Relaxed surfaces of PGaBe2N4 (Pmn21)

Miller indices refer to the conventional cell with roughly a = 5.8 Å, b = 5.0 Å, c = 4.7 Å. A slab's termination, or an adsorbate's site, needn't be the most stable one. Unless it was free, the lattice is the bulk crystal's, which may come from another functional.

A (010) slab (12 Be, 6 Ga, 24 N and 6 P atoms), relaxed in r2SCAN:
48
Lattice="4.7246 0 0 0 5.8436 0 0 0 27.2488" pbc="T T F"
N 3.036 1.6 7.044
N 3.036 4.244 7.044
Be 4.623 1.502 7.264
Be 4.623 4.341 7.264
N 0.721 2.922 7.635
P 2.405 2.922 7.721
Ga 2.384 0 7.771
N 0.446 0 7.931
N 2.776 2.922 9.387
Ga 4.714 2.922 9.513
N 3.067 0 9.638
P 4.706 0 9.57
N 0.609 1.311 10.334
Be 2.373 1.463 10.302
Be 2.373 4.38 10.302
N 0.609 4.533 10.334
N 2.971 1.608 11.944
N 2.971 4.235 11.944
Be 0.003 1.463 11.973
Be 0.003 4.38 11.973
N 0.705 2.922 12.641
P 2.36 2.922 12.724
Ga 2.372 0 12.799
N 0.435 0 12.918
N 2.798 2.922 14.331
Ga 0.01 2.922 14.449
P 4.722 0 14.525
N 3.068 0 14.608
N 0.609 1.313 15.305
Be 2.365 1.459 15.276
Be 2.365 4.385 15.276
N 0.609 4.53 15.305
Be 0.011 1.459 16.947
N 2.972 1.611 16.914
N 2.972 4.232 16.914
Be 0.011 4.385 16.947
N 0.705 2.922 17.611
Ga 2.352 0 17.735
P 2.344 2.922 17.679
N 0.414 0 17.862
N 2.808 2.922 19.318
P 0.042 0 19.528
Ga 0.022 2.922 19.478
N 3.083 0 19.614
Be 2.261 1.42 19.985
Be 2.261 4.424 19.985
N 0.674 1.322 20.205
N 0.674 4.521 20.205

A (120) slab (20 Be, 10 Ga, 40 N and 10 P atoms), relaxed in r2SCAN:
80
Lattice="4.7246 0 0 0 12.6995 0 0 0 26.1315" pbc="T T F"
N 3.044 3.25 7.028
Be 4.638 3.455 7.224
Ga 2.3 4.916 7.323
N 0.459 5.032 7.304
N 3.041 0.823 8.082
N 0.723 2.262 8.107
P 2.4 2.293 8.189
Be 4.627 0.826 8.337
P 0.045 5.808 8.715
N 3.09 5.827 8.764
N 0.669 7.247 8.954
Be 2.264 7.228 9.126
N 3.037 10.599 9.341
Ga 2.38 12.354 9.392
Be 4.625 10.787 9.516
N 0.445 12.419 9.536
N 2.774 2.977 9.708
Ga 4.719 3.04 9.843
Be 2.341 4.664 10.038
N 0.589 4.834 9.984
Be 0.01 8.055 10.27
N 2.973 8.153 10.309
N 0.717 9.663 10.421
P 2.379 9.684 10.493
N 3.067 0.38 11.107
P 4.71 0.355 11.05
Be 2.37 1.99 11.141
N 0.609 1.862 11.226
Be 0.008 5.345 11.528
N 2.966 5.196 11.558
Ga 2.373 7.018 11.764
N 0.441 7.054 11.857
N 2.792 10.267 12.02
Ga 0.007 10.313 12.135
Be 2.372 11.996 12.295
N 0.609 12.143 12.265
N 2.974 2.774 12.583
Be 0.006 2.648 12.679
N 0.709 4.248 12.717
P 2.362 4.29 12.803
P 0 7.664 13.329
N 3.071 7.706 13.414
N 0.611 9.181 13.549
Be 2.368 9.307 13.453
Be 0.01 12.658 13.836
N 2.971 12.511 13.867
Ga 2.369 1.642 13.996
N 0.429 1.688 14.112
N 2.803 4.901 14.274
Ga 0.01 4.937 14.368
Be 2.37 6.61 14.604
N 0.603 6.759 14.573
N 2.971 10.093 14.906
Be 0.008 9.965 14.99
N 0.705 11.575 15.024
P 2.348 11.6 15.081
P 0.016 2.271 15.638
N 3.079 2.292 15.71
N 0.611 3.802 15.822
Be 2.372 3.9 15.862
N 2.951 7.121 16.147
Be 4.704 7.291 16.094
Ga 2.356 8.915 16.288
N 0.412 8.978 16.424
Be 2.263 1.168 16.616
N 2.808 12.235 16.595
Ga 0.018 12.3 16.739
N 0.675 1.356 16.79
Be 4.627 4.727 17.006
N 3.031 4.708 17.178
N 0.728 6.128 17.367
P 2.407 6.147 17.417
Be 2.265 11.129 17.794
P 0.038 9.661 17.942
N 3.086 9.693 18.025
N 0.679 11.132 18.05
N 2.821 6.923 18.828
Ga 4.662 7.039 18.808
Be 2.276 8.5 18.907
N 0.682 8.705 19.103
